Relaxed crystal structures

Si3B2N6 (I-43m), relaxed in r2SCAN:
{"group": "I-43m", "cell": {"a": 7.839}, "sites": [["B", "8c", 0.2128, 0.2128, 0.2128], ["Si", "12d", 0.25, 0.5, 0], ["N", "24g", 0.1381, 0.1381, 0.3698]]}
